Relaxed point defects in PbB4O7 (Pmn21)

Each is one defect in a periodic cell, named by the atoms that it adds and removes. Nearby atoms may have rearranged, and its site needn't be the most stable one. Unless it was free, the lattice is the bulk crystal's, which may come from another functional.

F in place of one O atom (B40FO69Pb10, charge +1), relaxed in r2SCAN:
120
Lattice="0 -4.4595 8.4967 0 8.9189 4.2484 -10.8577 -4.4595 0" pbc="T T T"
O -6.912 -3.428 1.439
O -8.473 -1.652 1.425
O -2.377 -1.656 1.415
O -3.944 1.033 1.438
F -10.854 -1.152 1.7
O -9.288 -3.835 1.83
O -1.568 0.624 1.83
B -8.121 -3.034 2.049
B -2.735 1.426 2.049
B -1.328 -0.776 2.145
Pb -5.409 -1.358 2.175
B -9.336 -0.733 2.177
B -1.524 3.729 2.18
O -7.816 -2.809 3.546
O -3.037 -2.801 3.539
O -9.352 -1.015 3.545
O -7.814 1.661 3.537
O -3.04 1.652 3.546
O -1.504 3.444 3.545
O -3.043 6.122 3.537
O -9.376 -5.479 3.559
O -1.479 -1.02 3.559
O -9.38 3.435 3.554
O -5.427 -3.277 3.819
O -5.427 1.18 3.819
O -5.43 5.641 3.819
O -6.992 -0.627 3.964
O -3.859 -0.625 3.963
O -7.002 3.84 3.962
O -3.863 3.835 3.966
B -8.144 -1.454 4.177
B -2.697 -1.443 4.162
B -8.159 3.019 4.162
B -2.711 3.006 4.179
B -2.697 7.479 4.161
B -6.746 -3.69 4.276
B -4.102 -3.682 4.271
Pb -10.854 -3.213 4.332
B -6.747 0.772 4.275
B -4.108 0.77 4.276
Pb -10.856 1.338 4.307
B -6.752 5.237 4.274
B -4.11 5.235 4.276
O -8.475 -6.118 5.667
O -6.912 -3.436 5.687
O -3.937 -3.437 5.684
O -8.478 -1.663 5.661
O -2.38 -1.658 5.668
O -6.916 1.028 5.683
O -3.943 1.023 5.687
O -8.479 2.803 5.663
O -2.379 2.797 5.662
O -3.942 5.491 5.685
O -10.857 -5.632 5.928
O 0 3.271 5.932
O 0.001 7.748 5.929
O -9.29 -3.84 6.102
O -9.293 0.618 6.079
O -1.565 0.62 6.102
O -1.565 5.078 6.08
B -8.12 -3.02 6.29
B -2.727 -3.019 6.283
B -8.128 1.441 6.283
B -2.735 1.439 6.29
B -2.728 5.901 6.285
B -9.534 -5.248 6.407
Pb -5.422 -1.349 6.414
B -9.536 -0.779 6.387
B -1.321 -0.787 6.407
Pb -5.436 3.105 6.42
B -9.527 3.684 6.393
B -1.321 3.681 6.388
O -7.816 -7.26 7.791
O -9.389 -5.504 7.815
O -7.808 -2.797 7.788
O -3.038 -2.8 7.79
O -9.378 -1.035 7.803
O -1.466 -1.042 7.816
O -7.82 1.658 7.787
O -3.047 1.662 7.789
O -1.479 3.424 7.804
O -5.424 -3.283 8.06
O -5.433 1.179 8.059
O -7.006 -5.076 8.211
O -3.854 -5.079 8.212
O -6.999 -0.618 8.2
O -3.851 -0.616 8.209
O -6.995 3.834 8.211
O -3.858 3.842 8.2
B -8.163 -5.9 8.389
Pb 0.001 -3.301 8.447
B -8.151 -1.438 8.399
B -2.694 -1.439 8.388
B -8.158 3.017 8.41
B -2.706 3.022 8.4
B -6.747 -3.678 8.519
B -4.102 -3.681 8.521
B -6.755 0.779 8.517
B -4.11 0.783 8.518
Pb -10.855 1.357 8.528
Pb 0.001 1.43 8.469
O -6.899 -3.419 9.932
O -8.472 -1.651 9.91
O -2.383 -1.649 9.923
O -6.917 1.024 9.931
O -3.957 1.041 9.932
O -2.384 2.809 9.91
O -10.856 -1.192 10.174
O -9.26 -3.843 10.314
O -9.298 0.621 10.333
O -1.596 0.617 10.315
O -1.555 5.081 10.333
B -8.105 -2.994 10.53
B -8.127 1.441 10.53
B -2.753 1.468 10.53
B -9.529 -0.785 10.627
B -1.326 3.675 10.627
Pb -5.438 -1.339 10.668
Pb -5.435 3.125 10.664
O -1.476 3.435 12.051

F in place of one O atom (B40FO69Pb10, charge -1), loosely relaxed in r2SCAN:
120
Lattice="0 -4.4595 8.4967 0 8.9189 4.2484 -10.8577 -4.4595 0" pbc="T T T"
O -8.109 -1.728 1.342
O -2.376 -1.65 1.397
O -3.979 0.879 1.432
F -10.534 -1.495 1.55
O -9.256 -3.81 1.787
O -1.575 0.656 1.813
B -8.045 -3.021 1.947
B -2.769 1.465 1.957
Pb -5.525 -1.33 2.111
B -1.347 -0.718 2.15
B -10.084 -0.405 2.537
B -0.903 4.284 2.744
O -7.803 -2.811 3.513
O -3.047 -2.79 3.53
O -7.835 1.62 3.523
O -3.056 1.666 3.529
O -9.351 3.438 3.53
O -3.065 6.113 3.535
O -9.347 -5.449 3.551
O -9.414 -1.026 3.622
O -1.503 -0.995 3.557
O -1.506 3.47 3.647
O -5.433 -3.273 3.797
O -5.438 1.173 3.802
O -5.424 5.631 3.795
O -7.008 -0.631 3.948
O -6.961 3.771 3.868
O -3.876 -0.622 3.954
O -3.892 3.831 3.963
B -8.173 -1.449 4.11
B -8.129 2.995 4.111
B -2.725 7.477 4.142
B -4.114 -3.673 4.246
B -2.718 -1.428 4.154
B -2.741 3.013 4.152
B -6.726 5.158 4.232
B -6.758 -3.669 4.254
Pb -10.849 -3.119 4.309
B -6.76 0.764 4.256
B -4.104 0.777 4.259
B -4.118 5.235 4.265
Pb -10.805 1.566 4.453
O -8.484 2.794 5.635
O -8.463 -6.137 5.654
O -6.915 -3.433 5.669
O -3.96 -3.437 5.657
O -8.482 -1.677 5.662
O -2.391 -1.661 5.665
O -6.917 1.022 5.668
O -3.944 1.013 5.675
O -2.405 2.792 5.677
O -6.863 5.259 5.672
O -3.946 5.49 5.674
O -0.011 3.265 5.95
O -10.853 -5.664 5.968
O -10.853 3.354 5.974
O -9.289 -3.863 6.104
O -9.284 0.61 6.107
O -1.566 0.608 6.113
O -1.576 5.081 6.097
B -8.127 -3.022 6.276
B -2.755 -3.025 6.277
B -8.12 1.439 6.279
B -2.739 1.435 6.285
B -2.74 5.91 6.279
B -9.51 -5.27 6.429
Pb -5.421 -1.34 6.381
B -9.537 -0.799 6.389
B -1.332 -0.797 6.431
Pb -5.436 3.146 6.386
B -9.5 3.746 6.391
B -1.335 3.678 6.396
O -9.331 -5.552 7.824
O -7.818 -2.807 7.775
O -3.079 -2.839 7.755
O -9.386 -1.051 7.805
O -1.489 -1.072 7.835
O -7.809 1.666 7.772
O -3.051 1.66 7.785
O -1.488 3.426 7.812
O -5.43 1.18 8.046
O -6.965 -5.074 8.075
O -5.44 -3.255 8.063
O -3.871 -0.613 8.121
O -3.894 -5.11 8.152
O -7.008 -0.624 8.17
O -6.977 3.833 8.212
O -3.863 3.85 8.17
B -8.076 -5.96 8.43
B -8.158 -1.454 8.395
B -2.735 -1.482 8.448
B -8.143 3.023 8.403
B -2.715 3.022 8.397
Pb -10.847 -7.599 8.452
B -6.764 -3.703 8.477
B -4.127 -3.718 8.496
Pb -10.85 -3.099 8.51
B -6.745 0.768 8.493
B -4.105 0.762 8.489
Pb -0.009 5.827 8.569
O -2.602 -1.715 9.849
O -6.961 -3.499 9.901
O -8.47 -1.673 9.891
O -6.897 1.004 9.899
O -3.934 0.989 9.911
O -2.427 2.823 9.904
O -0.011 3.276 10.174
O -9.277 0.602 10.291
O -1.58 5.079 10.305
O -9.367 -3.81 10.351
O -1.553 0.712 10.414
B -8.165 -3.064 10.518
B -8.099 1.411 10.517
B -2.765 1.461 10.54
Pb -5.342 -1.411 10.591
B -9.527 -0.791 10.607
Pb -5.45 3.109 10.612
B -1.342 3.683 10.622
O -7.769 1.593 11.995
O -1.509 3.439 12.036

F in place of one O atom (B40FO69Pb10, charge -3), loosely relaxed in r2SCAN:
120
Lattice="0 -4.4595 8.4967 0 8.9189 4.2484 -10.8577 -4.4595 0" pbc="T T T"
O -8.074 -1.729 1.348
O -2.372 -1.66 1.396
O -4.022 0.849 1.439
F -10.524 -1.493 1.559
O -9.204 -3.804 1.809
O -1.628 0.672 1.813
B -8.01 -3.017 1.962
B -2.821 1.458 1.966
Pb -5.523 -1.329 2.113
B -1.338 -0.686 2.175
B -10.137 -0.411 2.539
B -0.896 4.48 2.972
O -7.771 -2.803 3.523
O -3.062 -2.788 3.536
O -7.826 1.641 3.524
O -3.122 1.632 3.531
O -9.268 3.575 3.527
O -9.328 -5.465 3.575
O -9.422 -1.05 3.626
O -1.542 -0.98 3.573
O -1.479 3.266 3.558
O -5.424 -3.269 3.805
O -5.458 1.168 3.807
O -5.407 5.611 3.785
O -6.91 3.748 3.93
O -3.834 3.837 3.938
O -7.028 -0.62 3.956
O -3.919 -0.644 3.985
B -8.184 -1.453 4.124
B -8.138 3.006 4.142
B -2.698 2.978 4.128
B -2.718 7.467 4.138
B -4.107 -3.679 4.247
B -2.741 -1.435 4.165
Pb -0.026 1.432 4.217
B -6.699 5.144 4.244
B -4.081 5.234 4.245
B -6.745 -3.668 4.266
B -6.783 0.777 4.259
B -4.129 0.767 4.267
Pb -10.84 1.493 4.39
O -8.432 -6.133 5.668
O -3.962 -3.453 5.661
O -6.908 -3.44 5.68
O -8.477 -1.698 5.675
O -2.403 -1.673 5.671
O -6.917 1.029 5.672
O -3.958 1.01 5.682
O -8.46 2.806 5.668
O -2.404 2.778 5.687
O -6.819 5.274 5.685
O -3.928 5.481 5.66
O -0.005 3.278 5.944
O -10.851 -5.678 5.987
O -0.002 7.94 6.036
O -9.278 -3.882 6.12
O -1.578 0.59 6.119
O -9.234 0.565 6.225
O -1.575 5.071 6.161
B -8.134 -3.045 6.285
B -2.754 -3.038 6.279
B -8.129 1.431 6.297
B -2.739 1.425 6.288
B -2.723 5.904 6.274
B -9.508 -5.271 6.44
Pb -5.444 -1.343 6.398
B -9.53 -0.82 6.43
B -1.332 -0.81 6.437
Pb -5.444 3.137 6.373
B -1.326 3.667 6.41
B -9.503 3.753 6.417
O -9.32 -5.576 7.833
O -3.092 -2.854 7.758
O -7.806 -2.823 7.787
O -9.418 -1.133 7.833
O -1.499 -1.098 7.844
O -7.777 1.678 7.794
O -3.063 1.656 7.783
O -1.472 3.392 7.821
O -5.439 1.164 8.021
O -6.953 -5.084 8.083
O -5.446 -3.258 8.057
O -3.878 -0.612 8.103
O -3.907 -5.116 8.163
O -7.036 -0.626 8.165
O -6.96 3.84 8.219
O -3.854 3.849 8.164
B -8.066 -5.971 8.436
B -8.181 -1.481 8.412
B -8.123 3.022 8.418
B -2.702 3.016 8.401
Pb -10.835 -7.659 8.515
B -6.767 -3.707 8.485
B -4.141 -3.729 8.498
B -2.755 -1.492 8.453
B -6.751 0.764 8.492
B -4.115 0.763 8.481
Pb -0.004 5.857 8.501
Pb -0.08 1.236 8.593
O -2.695 -1.728 9.847
O -6.954 -3.507 9.911
O -8.455 -1.675 9.907
O -6.877 0.99 9.905
O -3.968 1.014 9.894
O -2.425 2.83 9.896
O -10.851 -1.182 10.219
O -9.262 0.619 10.234
O -1.627 0.637 10.336
O -1.577 5.079 10.297
O -9.35 -3.824 10.36
B -8.166 -3.065 10.53
B -8.087 1.411 10.513
B -2.753 1.442 10.517
Pb -5.327 -1.402 10.605
B -9.504 -0.762 10.619
Pb -5.416 3.073 10.613
B -1.332 3.688 10.629
O -7.753 1.574 12
O -3.101 1.682 11.995
O -1.525 3.467 12.038

F in place of one O atom (B40FO69Pb10, charge -2, atomic moments summing to 0.7 μB), loosely relaxed in r2SCAN:
120
Lattice="0 -4.4595 8.4967 0 8.9189 4.2484 -10.8577 -4.4595 0" pbc="T T T"
O -8.087 -1.725 1.342
O -2.373 -1.649 1.394
O -4 0.858 1.432
F -10.514 -1.489 1.56
O -9.231 -3.802 1.795
O -1.6 0.672 1.812
B -8.027 -3.018 1.952
B -2.798 1.463 1.96
Pb -5.527 -1.325 2.105
B -1.341 -0.698 2.159
B -10.113 -0.41 2.533
B -0.895 4.424 2.887
O -7.788 -2.806 3.514
O -3.049 -2.789 3.529
O -7.833 1.632 3.521
O -3.091 1.646 3.527
O -9.309 3.512 3.522
O -9.339 -5.453 3.559
O -9.415 -1.033 3.624
O -1.522 -0.983 3.564
O -1.493 3.358 3.601
O -5.428 -3.268 3.798
O -5.448 1.172 3.801
O -5.415 5.627 3.786
O -7.015 -0.624 3.95
O -6.933 3.762 3.891
O -3.867 3.837 3.949
O -3.899 -0.634 3.966
B -8.176 -1.449 4.116
B -8.131 3.006 4.123
B -2.721 2.998 4.137
B -2.72 7.473 4.137
B -4.11 -3.673 4.241
B -2.729 -1.429 4.156
B -6.712 5.153 4.233
B -6.751 -3.667 4.256
B -6.771 0.773 4.255
B -4.118 0.772 4.261
Pb -0.016 1.405 4.267
B -4.1 5.238 4.252
Pb -10.801 1.526 4.417
O -8.468 2.806 5.65
O -8.448 -6.131 5.657
O -6.911 -3.437 5.671
O -3.959 -3.443 5.655
O -8.48 -1.687 5.666
O -2.397 -1.665 5.666
O -6.916 1.029 5.667
O -3.953 1.01 5.677
O -2.408 2.784 5.68
O -6.841 5.267 5.675
O -3.937 5.491 5.663
O -0.009 3.269 5.945
O -10.853 -5.673 5.978
O -0.001 7.884 6.001
O -9.286 -3.87 6.108
O -1.572 0.601 6.113
O -1.576 5.076 6.107
O -9.258 0.587 6.162
B -8.132 -3.034 6.276
B -2.754 -3.029 6.275
B -8.125 1.438 6.284
B -2.741 1.431 6.285
B -2.73 5.911 6.27
B -9.51 -5.267 6.431
Pb -5.432 -1.337 6.387
B -9.533 -0.807 6.408
B -1.332 -0.802 6.432
Pb -5.443 3.144 6.373
B -1.333 3.675 6.396
B -9.505 3.752 6.399
O -9.324 -5.559 7.826
O -7.812 -2.816 7.777
O -3.086 -2.845 7.754
O -9.402 -1.091 7.817
O -1.496 -1.084 7.839
O -7.795 1.674 7.78
O -3.058 1.66 7.782
O -1.483 3.419 7.811
O -5.436 1.177 8.03
O -6.957 -5.078 8.073
O -3.898 -5.114 8.148
O -5.442 -3.256 8.057
O -3.878 -0.609 8.109
O -7.021 -0.624 8.163
O -6.968 3.838 8.208
O -3.862 3.852 8.162
B -8.069 -5.964 8.427
B -8.168 -1.467 8.398
B -2.749 -1.484 8.447
B -8.134 3.027 8.405
B -2.711 3.024 8.394
Pb -10.84 -7.629 8.486
B -6.765 -3.705 8.476
B -4.134 -3.725 8.493
B -6.75 0.769 8.488
B -4.113 0.766 8.481
Pb -0.003 5.854 8.529
Pb -0.038 1.297 8.552
O -2.662 -1.718 9.847
O -6.958 -3.503 9.901
O -8.462 -1.673 9.894
O -6.888 1.001 9.898
O -3.958 1.01 9.899
O -2.427 2.831 9.896
O -0.002 3.277 10.19
O -9.359 -3.814 10.35
O -9.27 0.614 10.253
O -1.576 5.082 10.3
O -1.599 0.672 10.356
B -8.164 -3.061 10.52
B -8.095 1.414 10.509
B -2.759 1.454 10.522
Pb -5.33 -1.405 10.591
B -9.514 -0.773 10.606
Pb -5.435 3.094 10.606
B -1.336 3.688 10.622
O -7.763 1.584 11.993
O -3.074 1.664 12.012
O -1.513 3.45 12.033

F in place of one O atom (B40FO69Pb10, atomic moments summing to 0.7 μB), relaxed in r2SCAN:
120
Lattice="0 -4.4595 8.4967 0 8.9189 4.2484 -10.8577 -4.4595 0" pbc="T T T"
O -8.285 -1.719 1.36
O -2.373 -1.657 1.396
O -3.98 0.873 1.431
F -10.82 -1.215 1.662
O -9.286 -3.817 1.81
O -1.571 0.643 1.805
B -8.085 -3.008 1.96
B -2.772 1.449 1.959
Pb -5.492 -1.342 2.133
B -1.347 -0.737 2.14
B -9.806 -0.401 2.498
B -1.006 4.141 2.584
O -7.808 -2.804 3.528
O -3.041 -2.797 3.527
O -7.824 1.644 3.528
O -3.05 1.649 3.528
O -9.362 3.445 3.538
O -3.031 6.103 3.526
O -9.365 -5.46 3.558
O -9.386 -1.025 3.615
O -1.501 -0.996 3.556
O -1.466 3.425 3.618
O -5.434 -3.278 3.798
O -5.432 1.179 3.806
O -5.413 5.62 3.792
O -6.969 3.793 3.9
O -7 -0.623 3.958
O -3.88 -0.631 3.955
O -3.852 3.829 3.952
B -8.136 3.014 4.131
B -2.712 7.47 4.138
B -4.114 -3.681 4.247
B -8.136 -1.464 4.154
B -2.718 -1.437 4.154
B -2.719 2.987 4.153
B -6.73 5.185 4.242
B -6.757 -3.679 4.258
Pb -10.854 -3.271 4.34
B -6.748 0.774 4.266
B -4.106 0.771 4.26
B -4.102 5.227 4.26
Pb -10.835 1.52 4.416
O -8.485 2.804 5.646
O -8.467 -6.127 5.663
O -3.954 -3.45 5.656
O -6.916 -3.447 5.675
O -8.471 -1.677 5.662
O -2.394 -1.666 5.664
O -6.913 1.035 5.673
O -3.944 1.012 5.676
O -2.388 2.782 5.662
O -6.881 5.343 5.672
O -3.94 5.487 5.669
O -0.002 -1.188 5.944
O 0.001 3.252 5.953
O 0 7.787 5.96
O -9.292 -3.858 6.123
O -9.284 0.612 6.084
O -1.569 0.601 6.126
O -1.57 5.072 6.082
B -8.118 -3.027 6.286
B -2.755 -3.032 6.278
B -8.122 1.444 6.279
B -2.744 1.433 6.287
B -2.735 5.903 6.276
B -9.522 -5.273 6.433
Pb -5.408 -1.348 6.394
B -9.531 -0.788 6.381
B -1.34 -0.813 6.435
Pb -5.45 3.142 6.395
B -9.513 3.724 6.39
B -1.326 3.673 6.379
O -9.375 -5.556 7.828
O -7.814 -2.802 7.783
O -3.084 -2.845 7.757
O -1.487 -1.095 7.832
O -9.372 -1.036 7.803
O -7.82 1.663 7.777
O -3.048 1.661 7.782
O -1.486 3.424 7.802
O -6.996 -5.08 8.132
O -5.44 -3.288 8.05
O -3.868 -0.613 8.129
O -5.429 1.192 8.051
O -3.881 -5.123 8.152
O -6.993 -0.619 8.169
O -6.99 3.833 8.203
O -3.862 3.845 8.168
Pb -10.856 -7.655 8.45
B -8.128 -5.954 8.441
Pb -10.855 -3.002 8.399
B -2.737 -1.491 8.443
B -8.139 -1.44 8.393
B -8.151 3.02 8.406
B -2.72 3.021 8.39
B -6.761 -3.702 8.494
B -4.127 -3.731 8.496
B -6.745 0.775 8.498
B -4.107 0.765 8.491
Pb -0.003 5.823 8.555
O -6.93 -3.463 9.914
O -2.594 -1.722 9.854
O -8.452 -1.645 9.898
O -6.907 1.006 9.905
O -3.929 0.997 9.912
O -2.408 2.817 9.898
O 0 3.276 10.166
O -9.313 -3.779 10.334
O -9.292 0.62 10.311
O -1.544 0.683 10.342
O -1.569 5.08 10.315
B -8.105 -2.994 10.528
B -8.105 1.423 10.525
B -2.753 1.466 10.526
Pb -5.33 -1.38 10.605
B -9.525 -0.778 10.614
Pb -5.47 3.112 10.633
B -1.332 3.681 10.616
O -7.776 1.612 12.004
O -1.49 3.441 12.036
